Relaxed structures from a DFT study of N on O's site in a stack of amorphous Al2O3 between TiN(001) electrodes

They can include metastable forms and reference structures, such as a clean host or a free molecule. Learned potentials proposed many of the starting structures, and made any amorphous part.

A periodic cell (Al68N66O101Ti65), relaxed in r2SCAN:
300
Lattice="10.79 0 0 0 10.79 0 0.0712 -0.8978 25.9764" pbc="T T T"
N 8.289 2.699 0.045
Ti 10.271 3.078 0.046
N 0.831 7.683 0.039
N 6.674 0.211 0.057
Ti 8.698 0.598 0.077
Ti 2.068 1.415 0.106
Ti 5.488 6.478 0.058
N 7.473 6.894 0.077
Ti 9.509 7.306 0.061
Ti 2.884 8.142 0.102
Ti 7.122 8.967 0.136
N 9.121 9.333 0.05
Ti 0.348 9.687 0.127
Ti 4.636 10.622 0.103
Ti 3.323 6.029 2.027
Ti 10.79 1.058 2.127
N 2.073 1.467 2.118
Ti 4.146 1.889 2.072
N 6.226 2.3 2.09
Ti 8.3 2.712 2.15
N 10.371 3.125 2.106
Ti 1.655 3.548 2.074
N 3.737 3.96 2.055
Ti 5.815 4.379 2.107
N 7.88 4.783 2.115
Ti 9.946 5.188 2.112
N 1.244 5.611 2.078
N 5.4 6.45 2.112
N 9.545 7.268 2.149
Ti 0.846 7.669 2.14
N 2.907 8.103 2.127
Ti 4.985 8.528 2.101
N 7.057 8.939 2.137
Ti 2.495 10.173 2.101
N 4.57 10.604 2.123
Ti 6.648 0.234 2.158
N 8.722 0.634 2.158
Ti 7.463 6.853 2.155
Ti 9.138 9.338 2.186
N 0.423 9.756 2.159
N 10.789 1.056 4.236
Ti 2.073 1.47 4.203
N 4.154 1.889 4.208
Ti 6.232 2.304 4.234
N 8.305 2.715 4.236
Ti 10.373 3.133 4.212
N 1.66 3.547 4.209
Ti 3.738 3.963 4.202
N 5.812 4.376 4.207
Ti 7.881 4.788 4.248
N 9.961 5.201 4.221
Ti 1.257 5.621 4.232
N 3.32 6.033 4.204
Ti 5.384 6.446 4.212
Ti 2.91 8.104 4.214
N 4.984 8.524 4.207
Ti 0.422 9.762 4.249
N 2.492 10.183 4.215
Ti 4.557 10.607 4.214
N 6.646 0.227 4.255
Ti 8.727 0.642 4.268
N 7.474 6.864 4.256
Ti 9.55 7.27 4.271
N 0.829 7.688 4.261
Ti 7.058 8.938 4.267
N 9.13 9.353 4.288
N 4.56 -0.188 6.314
N 2.074 1.474 6.312
Ti 4.143 1.903 6.33
N 6.23 2.302 6.306
Ti 8.311 2.715 6.338
Ti 1.663 3.559 6.338
N 3.734 3.962 6.284
Ti 5.793 4.375 6.306
N 7.894 4.796 6.347
Ti 9.992 5.215 6.327
N 1.253 5.626 6.342
N 5.394 6.451 6.319
N 2.903 8.107 6.341
Ti 4.973 8.52 6.322
Ti 2.483 10.188 6.331
Ti 6.643 0.208 6.355
N 8.718 0.645 6.378
Ti 10.791 1.066 6.35
N 10.381 3.141 6.371
Ti 3.321 6.018 6.371
Ti 7.478 6.883 6.372
N 9.552 7.28 6.382
Ti 0.831 7.689 6.38
N 7.054 8.939 6.352
Ti 9.131 9.358 6.386
N 0.413 9.771 6.352
Ti 4.477 -0.247 8.346
Ti 1.994 1.421 8.35
Ti 6.295 2.377 8.319
Ti 3.811 3.952 8.312
Ti 8.805 0.716 8.421
N 5.832 4.372 8.435
Ti 7.916 4.748 8.384
N 9.969 5.234 8.423
Ti 1.219 5.656 8.374
Ti 5.41 6.451 8.354
Ti 9.561 7.226 8.408
Ti 2.95 8.169 8.423
N 4.976 8.526 8.446
Ti 6.969 8.929 8.382
Ti 0.462 9.784 8.386
N 6.63 0.226 8.532
N 10.789 1.067 8.509
N 4.143 1.889 8.483
N 8.309 2.725 8.511
Ti 10.294 3.186 8.489
N 1.647 3.577 8.507
N 2.47 10.198 8.467
N 3.368 6.023 8.578
N 7.481 6.859 8.612
N 9.132 9.353 8.579
N 0.816 7.685 8.667
Al 6.562 0.362 10.409
Al 4.112 1.915 10.419
O 6.06 2.222 10.442
Al 1.626 3.602 10.443
O 3.579 3.863 10.401
O 4.627 -0.051 10.459
O 2.185 1.6 10.464
Al 3.589 5.793 10.488
Al 7.262 6.78 10.521
O 2.784 8.14 10.531
O 7.214 8.813 10.512
O 8.499 0.352 10.601
O 10.586 3.551 10.575
O 5.433 6.383 10.597
Al 9.111 9.341 10.575
O 0.282 9.636 10.588
O 7.922 4.994 10.658
O 1.621 5.681 10.706
Al 0.901 7.839 10.7
O 9.65 7.542 10.842
Al 1.21 0.244 11.205
Al 6.821 3.667 11.237
Al 3.753 9.381 11.365
Al 9.42 4.209 11.752
O 8.233 2.827 11.908
O 10.69 1.067 12.087
O 6.579 0.039 12.168
Al 8.877 1.184 12.17
O 4.368 1.929 12.234
O 1.763 3.47 12.22
O 2.46 10.289 12.227
O 3.599 6.006 12.283
Al 6.834 9.006 12.338
O 7.253 7.115 12.371
O 5.033 8.579 12.381
O 5.957 4.569 12.54
Al 1.857 5.881 12.527
Al 5.348 6.476 12.515
O 8.724 9.21 12.537
O 1.011 7.523 12.601
Al 9.142 7.323 12.743
O 9.752 5.628 12.845
Al 3.116 2.759 13.026
Al 0.613 2.329 13.051
Al 5.482 0.925 13.167
O 10.109 3.302 13.558
O 2.026 1.605 13.813
O 8.619 0.698 13.884
O 6.421 2.152 14.036
Al 5.698 3.734 14.046
O 1.517 5.107 14.037
Al 2.641 -0.177 14.112
O 4.461 -0.109 14.068
Al 1.324 8.276 14.219
O 3.928 3.629 14.297
O 5.183 6.976 14.279
O 2.989 8.738 14.326
Al 10.613 4.751 14.416
Al 4.778 8.8 14.354
O 6.721 9.354 14.425
Al 8.568 9.693 14.357
O 9.281 7.999 14.573
O 0.82 9.961 14.637
Al 7.648 1.448 15.237
O 6.258 4.749 15.373
Al 2.598 4.056 15.48
O 9.414 5.458 15.549
O 0.869 7.186 15.523
Al 4.924 5.949 15.632
O 2.687 0.473 15.946
O 0.865 3.787 15.9
O 3.202 5.652 15.928
O 8.249 -0.25 16.081
Al 9.943 7.167 16.092
Al 0.948 0.065 16.155
Al 7.941 4.704 16.186
O 7.953 2.891 16.33
O 4.892 9.006 16.275
Al 6.388 10.003 16.303
N 5.941 1.042 16.454
O 10.541 1.249 16.544
Al 4.083 1.315 16.683
O 3.46 3.048 16.845
Al 1.821 6.286 16.89
Al 0.286 2.752 17.194
O 9.892 8.662 17.208
O 5.159 6.516 17.26
Al 6.703 2.276 17.575
O 7.747 5.705 17.563
Al 4.201 8.001 17.55
O 0.16 6.577 17.714
O 2.458 7.789 17.653
Al 8.794 9.937 17.745
O 1.183 10.137 17.798
O 7.082 9.384 17.887
Al 0.746 8.413 18.088
O 5.939 3.709 18.243
O 1.89 4.957 18.172
O 10.047 3.755 18.303
Al 6.203 5.484 18.251
O 3.872 0.768 18.368
O 1.52 2.226 18.409
Al 2.823 3.489 18.532
Al 2.116 0.576 18.624
O 7.885 1.498 18.774
Al 0.154 5.257 18.957
O 4.793 8.147 19.207
Al 8.933 2.843 19.333
Al 6.343 8.931 19.401
O 9.285 9.969 19.515
O 5.502 5.567 19.871
O 0.476 8.329 19.854
O 9.642 6.165 20.001
O 5.7 1.94 20.097
O 3.697 3.394 20.093
O 5.773 -0.445 20.225
Al 4.318 0.74 20.19
Al 5.626 3.722 20.166
O 7.815 3.875 20.187
O 7.547 8.001 20.231
Al 9.436 8.014 20.235
O 2.479 0.271 20.257
Al 6.981 0.837 20.265
O 10.049 1.971 20.406
O 0.95 4.505 20.478
Al 4.577 6.919 20.518
O 2.826 6.821 20.602
Al 9.677 0.27 20.912
Al 8.704 5.112 21.087
Al 1.715 8.136 21.104
Al 0.263 3.108 21.39
Al 1.858 5.586 21.538
O 8.013 0.384 21.603
O 5.374 7.577 21.922
O 0.187 0.046 22.022
Al 2.037 0.407 21.968
O 3.966 1.122 21.987
Al 3.728 3.098 22.04
O 5.526 3.716 21.995
Al 7.312 7.679 22.016
O 9.211 8.152 22.01
O 1.726 2.374 22.072
O 9.803 4.142 22.097
O 7.514 5.897 22.097
O 2.413 9.352 22.092
O 0.9 6.935 22.157
O 3.146 4.839 22.426
Al 6.601 4.661 23.073
Al 10.42 7.609 23.2
Al 7.422 -0.21 23.296
O 6.865 8.812 23.376
Al 5.078 8.14 23.65
Al 4.421 0.881 23.791
O 6.212 0.96 23.829
Al 10.735 0.114 23.884
O 1.992 0.363 23.866
O 3.555 2.658 23.866
O 0.972 4.36 23.916
Al 9.855 4.461 23.892
Al 3.663 5.613 23.918
O 5.435 5.67 23.94
O 3.297 7.394 23.866
Al 2.473 9.194 23.904
O 4.302 9.773 23.916
O 8.982 -0.243 24.037
O 10.676 1.981 23.991
Al 1.608 2.636 23.97
O 7.997 4.029 23.979
O 9.709 6.267 24.025
O 0.538 8.949 23.992
N 3.374 5.154 25.73
N 4.234 0.963 25.844
N 5.137 7.701 25.798
N 1.736 2.603 25.927
N 5.882 3.475 25.932
N 9.985 4.275 25.905
N 2.542 9.259 25.907
N 0.072 0.115 25.955
Ti 6.372 1.396 25.969
Ti 3.891 3.044 25.968
Ti 7.886 3.864 25.961
Ti 1.262 4.771 25.962

A periodic cell (Al68N66O101Ti65), relaxed in r2SCAN:
300
Lattice="10.79 0 0 0 10.79 0 0.0712 -0.8978 25.9764" pbc="T T T"
N 8.284 2.699 0.042
Ti 10.265 3.078 0.04
N 0.828 7.681 0.04
N 6.667 0.207 0.058
Ti 8.688 0.596 0.071
Ti 2.063 1.415 0.102
Ti 5.484 6.482 0.061
N 7.469 6.894 0.081
Ti 9.504 7.308 0.058
Ti 2.885 8.14 0.103
Ti 7.113 8.965 0.141
N 9.114 9.332 0.05
Ti 0.342 9.685 0.124
Ti 4.634 10.615 0.1
Ti 3.32 6.025 2.026
Ti 10.785 1.054 2.124
N 2.07 1.464 2.115
Ti 4.144 1.886 2.071
N 6.222 2.298 2.09
Ti 8.296 2.71 2.147
N 10.368 3.122 2.101
Ti 1.653 3.544 2.071
N 3.734 3.956 2.054
Ti 5.812 4.374 2.107
N 7.878 4.781 2.112
Ti 9.944 5.186 2.108
N 1.242 5.608 2.074
N 5.397 6.447 2.114
N 9.542 7.266 2.147
Ti 0.842 7.667 2.139
N 2.904 8.1 2.128
Ti 4.981 8.526 2.105
N 7.054 8.937 2.139
Ti 2.49 10.172 2.099
N 4.566 10.601 2.122
Ti 6.644 0.233 2.158
N 8.719 0.631 2.154
Ti 7.461 6.849 2.156
Ti 9.136 9.336 2.185
N 0.419 9.753 2.157
N 10.788 1.05 4.232
Ti 2.073 1.464 4.202
N 4.153 1.885 4.209
Ti 6.23 2.299 4.235
N 8.302 2.71 4.232
Ti 10.372 3.128 4.212
N 1.659 3.542 4.205
Ti 3.736 3.958 4.2
N 5.809 4.371 4.206
Ti 7.878 4.783 4.246
N 9.96 5.197 4.216
Ti 1.256 5.617 4.231
N 3.318 6.028 4.204
Ti 5.38 6.442 4.212
Ti 2.909 8.1 4.213
N 4.982 8.52 4.208
Ti 0.42 9.758 4.247
N 2.491 10.178 4.214
Ti 4.556 10.603 4.216
N 6.644 0.223 4.257
Ti 8.725 0.638 4.267
N 7.471 6.859 4.255
Ti 9.548 7.265 4.269
N 0.828 7.682 4.259
Ti 7.057 8.934 4.269
N 9.129 9.349 4.287
N 4.562 -0.193 6.316
Ti 10.794 1.055 6.345
N 2.077 1.466 6.304
Ti 4.149 1.897 6.336
N 6.23 2.296 6.314
Ti 8.307 2.706 6.334
Ti 1.669 3.553 6.332
N 3.733 3.956 6.293
Ti 5.787 4.368 6.303
N 7.89 4.79 6.338
Ti 9.989 5.213 6.322
N 1.251 5.619 6.339
N 5.391 6.446 6.319
N 2.903 8.1 6.34
Ti 4.974 8.517 6.321
Ti 2.487 10.18 6.332
Ti 6.643 0.202 6.359
N 8.72 0.637 6.376
N 10.382 3.134 6.354
Ti 3.318 6.013 6.373
Ti 7.474 6.879 6.37
N 9.55 7.274 6.378
Ti 0.831 7.681 6.377
N 7.054 8.934 6.352
Ti 9.132 9.35 6.385
N 0.415 9.762 6.352
Ti 4.487 -0.254 8.349
Ti 2.006 1.405 8.335
Ti 6.301 2.374 8.333
Ti 3.812 3.949 8.33
Ti 8.809 0.704 8.42
Ti 10.3 3.17 8.439
N 5.825 4.367 8.427
Ti 7.895 4.742 8.363
N 9.959 5.226 8.417
Ti 1.219 5.643 8.37
Ti 5.398 6.442 8.353
Ti 9.56 7.217 8.401
Ti 2.951 8.167 8.421
N 4.979 8.52 8.442
Ti 6.975 8.923 8.38
Ti 0.464 9.773 8.388
N 6.638 0.22 8.544
N 10.796 1.058 8.502
N 4.157 1.885 8.505
N 8.314 2.719 8.503
N 1.657 3.561 8.493
N 2.476 10.189 8.473
N 3.357 6.019 8.584
N 7.472 6.853 8.611
N 9.14 9.337 8.588
N 0.821 7.676 8.653
Al 6.577 0.338 10.43
O 2.199 1.586 10.444
Al 4.135 1.877 10.442
Al 1.646 3.49 10.43
O 3.532 3.88 10.432
O 4.651 -0.071 10.464
O 6.1 2.218 10.488
O 10.619 3.567 10.492
Al 3.545 5.851 10.506
Al 7.214 6.803 10.518
O 2.814 8.122 10.547
O 7.226 8.796 10.518
O 8.52 0.339 10.591
O 7.859 4.985 10.624
O 5.403 6.404 10.607
Al 9.134 9.308 10.592
O 0.294 9.605 10.598
O 1.575 5.79 10.735
Al 0.919 7.773 10.698
O 9.681 7.478 10.848
Al 1.229 0.227 11.187
Al 6.838 3.615 11.381
Al 9.382 4.35 11.434
Al 3.781 9.372 11.388
O 8.396 2.894 11.911
O 10.735 1.127 12.021
Al 8.926 1.196 12.117
O 6.625 0.023 12.188
O 4.331 1.873 12.239
O 1.681 3.412 12.228
O 2.47 10.286 12.225
O 3.571 6.013 12.312
O 7.289 7.09 12.37
O 5.066 8.566 12.402
Al 6.876 8.994 12.363
Al 5.341 6.459 12.528
O 8.761 9.167 12.523
O 5.952 4.616 12.574
Al 1.826 5.887 12.555
Al 9.198 7.264 12.744
O 0.952 7.511 12.65
O 9.777 5.452 12.815
Al 3.11 2.764 13.017
Al 0.601 2.279 13.138
Al 5.554 0.949 13.221
O 8.888 0.648 13.824
O 2.05 1.595 13.85
O 6.491 2.23 13.852
O 4.5 -0.142 14.046
O 1.488 5.018 14.018
Al 2.691 -0.175 14.105
Al 5.719 3.711 14.069
O 10.132 2.955 14.151
Al 1.302 8.289 14.246
O 3.926 3.642 14.29
O 5.207 6.976 14.285
O 2.975 8.742 14.32
Al 4.774 8.79 14.365
Al 8.635 9.695 14.357
Al 10.604 4.671 14.472
O 6.815 9.396 14.468
O 9.332 7.973 14.557
O 0.803 9.98 14.657
Al 9.094 1.651 15.289
O 6.272 4.727 15.407
Al 2.631 4.084 15.485
O 9.409 5.468 15.519
O 0.883 7.165 15.529
Al 4.949 5.945 15.632
O 3.216 5.683 15.915
O 2.704 0.467 15.963
O 0.918 4 16.047
O 8.518 -0.126 16.099
Al 0.991 0.106 16.137
Al 9.955 7.14 16.096
Al 7.958 4.711 16.178
O 4.916 9.008 16.24
Al 6.385 10.134 16.212
O 10.611 1.452 16.341
O 8.166 2.899 16.289
N 5.812 1.046 16.506
Al 4.059 1.344 16.75
O 3.426 3.076 16.87
Al 1.821 6.258 16.904
O 9.884 8.601 17.229
Al 0.343 2.896 17.256
O 5.173 6.507 17.256
Al 6.792 2.245 17.374
O 7.777 5.729 17.547
Al 4.209 8.005 17.505
O 2.451 7.823 17.623
O 0.179 6.554 17.723
Al 8.805 9.897 17.727
O 1.065 -0.575 17.79
O 7.097 9.413 17.784
Al 0.747 8.417 18.072
O 6.053 3.667 18.189
Al 6.229 5.454 18.219
O 1.939 4.994 18.262
O 3.791 0.818 18.425
O 1.49 2.24 18.431
O 10.049 3.793 18.357
Al 2.841 3.5 18.571
Al 2.061 0.585 18.675
O 7.9 1.516 18.726
Al 0.177 5.289 19.01
O 4.799 8.139 19.165
Al 8.901 2.862 19.341
Al 6.351 8.937 19.303
O 9.286 9.97 19.5
O 5.51 5.542 19.833
O 0.49 8.341 19.839
O 9.649 6.183 20.017
O 5.769 -0.452 20.142
O 3.719 3.383 20.111
Al 4.315 0.747 20.196
Al 6.984 0.823 20.189
O 5.709 1.934 20.159
Al 5.703 3.706 20.16
O 7.796 3.894 20.211
O 7.545 8.02 20.181
Al 9.437 8.034 20.214
O 2.437 0.232 20.284
O 10.029 1.98 20.408
O 0.949 4.508 20.516
Al 4.589 6.908 20.472
O 2.836 6.824 20.607
Al 9.663 0.274 20.908
Al 8.703 5.132 21.097
Al 1.724 8.142 21.098
Al 0.249 3.106 21.406
O 7.991 0.378 21.566
Al 1.869 5.593 21.556
O 5.368 7.573 21.886
O 0.166 0.047 22.027
Al 2.021 0.404 21.985
O 3.953 1.111 21.989
Al 3.76 3.108 22.034
O 5.54 3.741 21.999
Al 7.297 7.705 21.971
O 9.201 8.171 21.988
O 1.71 2.364 22.077
O 9.786 4.145 22.102
O 7.513 5.926 22.094
O 2.403 9.348 22.111
O 0.897 6.945 22.15
O 3.152 4.837 22.438
Al 6.606 4.688 23.072
Al 10.407 7.62 23.183
Al 7.412 -0.195 23.264
O 6.846 8.831 23.336
Al 5.071 8.148 23.609
Al 4.417 0.881 23.789
O 6.207 0.964 23.831
Al 10.719 0.114 23.885
O 1.98 0.362 23.875
O 3.558 2.655 23.861
O 0.967 4.362 23.913
Al 9.851 4.472 23.893
Al 3.673 5.619 23.92
O 5.442 5.696 23.944
O 3.301 7.396 23.864
Al 2.464 9.191 23.912
O 4.296 9.773 23.917
O 8.963 -0.236 24.028
O 10.669 1.984 23.993
Al 1.607 2.636 23.963
O 7.993 4.047 23.982
O 9.708 6.278 24.02
O 0.523 8.95 23.995
N 3.374 5.153 25.729
N 4.229 0.96 25.844
N 5.13 7.697 25.819
N 1.734 2.603 25.923
N 5.878 3.474 25.932
N 9.981 4.277 25.902
N 2.536 9.256 25.907
N 10.853 0.114 25.953
Ti 6.367 1.392 25.963
Ti 3.889 3.043 25.965
Ti 7.881 3.864 25.958
Ti 1.26 4.771 25.957

A periodic cell (Al68N66O101Ti65), relaxed in HSE06:
300
Lattice="10.79 0 0 0 10.79 0 0.0712 -0.8978 25.9764" pbc="T T T"
N 10.779 1.023 0.002
Ti 6.305 2.324 0.024
Ti 3.84 3.922 0.018
Ti 7.796 4.765 0.002
N 6.674 0.204 0.077
Ti 8.679 0.588 0.098
Ti 2.06 1.402 0.133
N 8.287 2.706 0.058
Ti 10.25 3.084 0.078
Ti 5.469 6.453 0.092
N 7.466 6.907 0.118
Ti 9.536 7.332 0.086
N 0.829 7.686 0.053
Ti 2.85 8.159 0.126
N 9.105 9.342 0.062
Ti 0.328 9.685 0.147
Ti 4.656 10.642 0.13
Ti 7.137 8.96 0.172
Ti 3.331 6.036 2.015
Ti 0.025 1.09 2.138
N 2.071 1.467 2.134
Ti 4.111 1.885 2.072
N 6.221 2.301 2.102
N 10.368 3.133 2.112
Ti 1.623 3.554 2.095
N 3.735 3.964 2.066
Ti 5.82 4.396 2.128
N 7.878 4.784 2.125
Ti 9.942 5.174 2.13
N 1.241 5.621 2.08
N 5.399 6.451 2.13
N 2.906 8.103 2.141
Ti 4.997 8.527 2.138
Ti 2.517 10.168 2.091
N 4.561 10.607 2.138
Ti 6.619 0.22 2.172
N 8.723 0.641 2.164
Ti 8.333 2.708 2.153
Ti 7.449 6.871 2.166
N 9.542 7.271 2.156
Ti 0.85 7.662 2.157
N 7.054 8.943 2.156
Ti 9.119 9.344 2.202
N 0.426 9.755 2.166
N 10.78 1.057 4.233
Ti 2.057 1.438 4.201
N 4.148 1.887 4.215
Ti 6.257 2.32 4.232
N 8.302 2.712 4.229
Ti 10.33 3.141 4.187
N 1.656 3.546 4.204
Ti 3.774 3.942 4.206
N 5.803 4.375 4.21
N 9.957 5.201 4.213
Ti 1.282 5.648 4.248
N 3.318 6.029 4.206
Ti 5.36 6.427 4.199
Ti 2.887 8.13 4.21
N 4.984 8.527 4.206
Ti 0.434 9.743 4.244
N 2.491 10.189 4.211
Ti 4.543 10.632 4.204
N 6.643 0.224 4.26
Ti 8.729 0.65 4.274
Ti 7.84 4.765 4.261
N 7.468 6.867 4.25
Ti 9.554 7.267 4.272
N 0.82 7.683 4.255
Ti 7.054 8.944 4.278
N 9.121 9.354 4.295
N 4.558 -0.187 6.308
Ti 6.638 0.168 6.349
Ti 10.79 1.064 6.331
N 2.073 1.467 6.289
Ti 4.132 1.932 6.335
N 6.219 2.3 6.298
Ti 8.293 2.701 6.339
N 10.375 3.138 6.345
Ti 1.675 3.55 6.306
N 3.726 3.959 6.272
Ti 5.753 4.384 6.282
N 7.881 4.797 6.327
Ti 10.01 5.219 6.302
N 1.243 5.623 6.317
N 5.378 6.446 6.307
N 2.894 8.099 6.329
Ti 4.985 8.508 6.293
N 7.048 8.929 6.338
N 0.407 9.769 6.335
Ti 2.487 10.202 6.343
N 8.714 0.641 6.363
Ti 3.29 5.978 6.374
Ti 7.483 6.912 6.372
N 9.559 7.273 6.357
Ti 0.819 7.686 6.361
Ti 9.108 9.349 6.362
Ti 4.448 -0.255 8.33
Ti 1.981 1.38 8.311
Ti 6.315 2.381 8.307
Ti 3.816 3.937 8.3
Ti 7.881 4.721 8.333
Ti 1.226 5.659 8.33
Ti 5.392 6.435 8.328
Ti 8.813 0.727 8.387
Ti 10.263 3.201 8.419
N 5.811 4.369 8.403
N 9.949 5.231 8.39
Ti 9.532 7.204 8.363
Ti 2.944 8.201 8.393
N 4.978 8.521 8.415
Ti 6.947 8.937 8.351
Ti 0.488 9.749 8.36
N 6.629 0.223 8.516
N 10.788 1.061 8.472
N 4.147 1.884 8.479
N 8.316 2.713 8.506
N 1.644 3.571 8.461
N 2.462 10.194 8.485
N 3.357 6.021 8.559
N 7.454 6.856 8.584
N 0.809 7.67 8.614
N 9.132 9.338 8.554
O 4.645 -0.071 10.433
Al 6.569 0.348 10.4
O 2.185 1.585 10.409
Al 4.124 1.884 10.412
Al 1.637 3.478 10.396
O 3.516 3.879 10.397
O 6.092 2.224 10.461
O 10.61 3.576 10.457
Al 3.529 5.847 10.478
Al 7.2 6.797 10.491
O 2.806 8.13 10.513
O 7.224 8.79 10.479
O 8.513 0.339 10.566
O 7.85 4.98 10.599
O 5.393 6.403 10.579
Al 9.128 9.307 10.552
O 0.29 9.608 10.562
O 1.565 5.808 10.715
Al 0.915 7.771 10.679
O 9.69 7.489 10.83
Al 1.223 0.226 11.162
Al 6.834 3.61 11.369
Al 9.376 4.351 11.411
Al 3.772 9.375 11.366
O 8.395 2.892 11.889
O 10.727 1.124 12.002
Al 8.918 1.188 12.101
O 6.617 0.021 12.158
O 4.315 1.877 12.208
O 1.671 3.403 12.199
O 2.465 10.288 12.202
O 3.563 6.012 12.281
O 7.282 7.092 12.337
Al 6.87 8.99 12.314
O 5.064 8.568 12.376
Al 1.819 5.893 12.534
Al 5.329 6.462 12.503
O 8.741 9.168 12.502
O 5.944 4.619 12.552
O 0.958 7.517 12.64
Al 9.194 7.272 12.717
O 9.768 5.456 12.79
Al 3.097 2.764 12.997
Al 0.595 2.275 13.121
Al 5.54 0.949 13.186
O 8.884 0.646 13.815
O 2.044 1.594 13.832
O 6.469 2.235 13.812
O 4.499 -0.137 14.026
Al 5.707 3.715 14.047
O 1.481 5.015 13.993
Al 2.69 -0.174 14.092
O 10.135 2.953 14.139
Al 1.314 8.292 14.237
O 3.915 3.635 14.274
O 5.2 6.977 14.263
O 2.986 8.748 14.3
Al 8.614 9.694 14.341
Al 4.785 8.798 14.353
Al 10.603 4.671 14.457
O 9.337 7.983 14.536
O 6.804 9.403 14.473
O 0.83 9.985 14.659
Al 9.103 1.639 15.29
O 6.267 4.726 15.386
Al 2.634 4.08 15.481
O 9.409 5.475 15.504
O 0.893 7.171 15.523
Al 4.95 5.95 15.617
O 3.216 5.679 15.905
O 2.717 0.481 15.956
O 0.921 4.005 16.035
O 8.527 -0.124 16.095
Al 1.011 0.111 16.138
Al 9.967 7.15 16.075
Al 7.956 4.707 16.16
O 4.918 9.002 16.237
Al 6.38 10.137 16.215
O 10.623 1.455 16.338
O 8.165 2.895 16.279
N 5.815 1.048 16.517
Al 4.062 1.352 16.757
O 3.425 3.081 16.87
Al 1.825 6.253 16.902
O 5.171 6.497 17.246
O 9.898 8.603 17.221
Al 0.351 2.905 17.251
Al 6.799 2.246 17.381
O 7.765 5.71 17.532
Al 4.22 7.996 17.505
O 2.461 7.813 17.625
O 0.186 6.556 17.721
Al 8.814 9.892 17.724
O 1.088 -0.577 17.791
O 7.106 9.418 17.786
Al 0.756 8.413 18.073
O 6.053 3.659 18.204
Al 6.224 5.442 18.213
O 1.933 4.984 18.261
O 3.79 0.844 18.439
O 1.489 2.24 18.429
O 10.055 3.791 18.361
Al 2.842 3.493 18.574
Al 2.065 0.592 18.687
O 7.899 1.533 18.746
Al 0.177 5.291 19.01
O 4.821 8.136 19.163
Al 6.361 8.954 19.309
Al 8.904 2.877 19.356
O 9.296 9.98 19.503
O 5.511 5.547 19.831
O 0.499 8.343 19.845
O 9.652 6.189 20.023
O 5.766 -0.431 20.131
O 3.716 3.385 20.122
Al 4.313 0.778 20.212
Al 6.984 0.836 20.203
O 5.713 1.95 20.198
Al 5.697 3.718 20.177
O 7.81 3.911 20.23
O 7.551 8.043 20.202
Al 9.445 8.04 20.232
O 2.44 0.261 20.302
O 10.026 1.998 20.432
O 0.947 4.523 20.528
Al 4.608 6.92 20.484
O 2.853 6.844 20.625
Al 9.66 0.286 20.921
Al 8.716 5.145 21.119
Al 1.727 8.153 21.113
Al 0.25 3.123 21.427
O 7.988 0.379 21.58
Al 1.884 5.608 21.552
O 5.373 7.574 21.911
Al 2.017 0.422 22.007
O 3.949 1.128 22.013
O 5.536 3.768 22.017
Al 7.299 7.717 21.988
O 9.212 8.165 22.005
O 0.158 0.068 22.05
O 1.705 2.384 22.111
Al 3.758 3.118 22.062
O 9.799 4.165 22.137
O 7.522 5.937 22.114
O 2.392 9.365 22.13
O 0.907 6.952 22.16
O 3.141 4.846 22.464
Al 6.609 4.707 23.093
Al 10.419 7.622 23.201
Al 7.412 -0.186 23.292
O 6.848 8.843 23.348
Al 5.076 8.151 23.648
Al 4.419 0.887 23.812
Al 10.717 0.135 23.911
O 1.973 0.375 23.899
O 6.207 0.97 23.865
O 3.563 2.662 23.892
Al 9.858 4.479 23.931
Al 3.673 5.63 23.944
O 3.3 7.405 23.896
Al 2.465 9.206 23.931
O 4.297 9.78 23.943
O 10.667 2.001 24.033
Al 1.606 2.64 24.003
O 7.992 4.068 24.018
O 0.973 4.37 23.977
O 5.443 5.699 23.976
O 0.525 8.952 24.023
O 8.96 -0.221 24.062
O 9.724 6.288 24.057
N 3.371 5.159 25.752
N 5.144 7.714 25.836
N 4.232 0.963 25.867
N 5.878 3.482 25.945
N 9.988 4.282 25.94
N 2.537 9.272 25.924
N 1.745 2.599 25.96
Ti 1.277 4.803 25.974
